Relaxed surfaces of KAlSeTe (C2/c)

Miller indices refer to the conventional cell with roughly a = 11.3 Å, b = 11.3 Å, c = 15.8 Å, beta = 100.3°. A slab's termination, or an adsorbate's site, needn't be the most stable one. Unless it was free, the lattice is the bulk crystal's, which may come from another functional.

A (001) slab (8 Al, 8 K, 8 Se and 8 Te atoms), relaxed in r2SCAN+rVV10:
32
Lattice="8.0104 0 0 0.0011 8.0104 0 0 0 29.4532" pbc="T T F"
Te 3.013 0.032 7.724
Te 7.019 0.015 7.859
K 3.013 3.999 8.897
K 7.019 4.015 8.926
Al 1.069 0.016 9.424
Al 4.957 0.016 9.423
Se 1.011 2.011 10.796
Se 5.015 2.011 10.795
Se 1.018 6.021 10.781
Se 5.009 6.021 10.78
Al 3.013 1.966 12.115
Al 3.014 6.065 12.11
K 7.016 4.035 12.832
K 7.019 8.008 12.76
Te 3.018 4.016 13.7
Te 3.014 0.01 13.801
Te 7.018 2.011 15.652
Te 7.015 6.015 15.753
K 3.016 5.996 16.621
K 3.014 2.023 16.693
Al 7.018 0.055 17.338
Al 7.018 3.966 17.343
Se 1.01 0.01 18.657
Se 5.017 0.01 18.658
Se 1.004 4.01 18.672
Se 5.023 4.01 18.674
Al 0.952 2.004 20.029
Al 5.074 2.004 20.03
K 3.013 6.016 20.527
K 7.019 6.032 20.556
Te 3.013 2.006 21.594
Te 7.019 1.988 21.729

A (001) slab (16 Al, 16 K, 16 Se and 16 Te atoms), relaxed in r2SCAN+rVV10 with the first 34 atoms held:
64
Lattice="8.0104 0 0 0.0011 8.0104 0 0 0 45.1869" pbc="T T F"
Te 3.013 0.005 13.806
Te 7.019 2.016 15.647
Te 7.018 6.015 15.754
K 3 2.027 16.662
K 2.995 5.998 16.651
Al 7.013 0.06 17.337
Al 7.013 3.966 17.344
Se 5.002 0.01 18.647
Se 1.004 0.006 18.66
Se 1.001 4.019 18.673
Se 5.005 4.017 18.66
Al 0.951 2.008 19.983
Al 5.055 2.009 19.976
K 3.024 6.026 20.669
K 6.994 6.021 20.658
Te 3.006 2.004 21.566
Te 7.005 2.002 21.673
Te 1.006 6.008 23.514
Te 5.005 6.007 23.621
K 1.017 1.99 24.529
K 4.988 1.984 24.518
Al 2.956 6.002 25.211
Al 7.061 6.002 25.203
Se 3.007 3.994 26.527
Se 7.01 3.991 26.514
Se 3.01 8.001 26.54
Se 7.008 8.004 26.527
Al 0.999 4.045 27.843
Al 0.999 7.951 27.85
K 5.016 2.013 28.536
K 5.011 5.983 28.524
Te 0.994 1.996 29.433
Te 0.993 5.995 29.54
Te 4.999 8.006 31.38
Te 3.01 0.086 7.731
Te 7.016 0.069 7.866
K 3.011 3.974 8.904
K 7.017 3.983 8.931
Al 1.066 0.036 9.431
Al 4.954 0.036 9.429
Se 1.008 2.018 10.819
Se 5.013 2.017 10.817
Se 1.016 6.029 10.771
Se 5.005 6.03 10.769
Al 3.011 1.971 12.136
Al 3.011 6.07 12.101
K 7.005 4.045 12.833
K 7.015 8.009 12.766
Te 3.018 4.032 13.706
Te 4.994 3.979 31.481
K 0.997 0.002 32.421
K 1.006 3.965 32.354
Al 5 1.94 33.085
Al 5.001 6.039 33.051
Se 3.006 1.981 34.418
Se 6.995 1.981 34.415
Se 2.998 5.993 34.37
Se 7.004 5.992 34.368
Al 3.057 7.975 35.758
Al 6.945 7.974 35.756
K 0.995 4.027 36.256
K 5.001 4.036 36.283
Te 0.995 7.942 37.321
Te 5.002 7.925 37.456
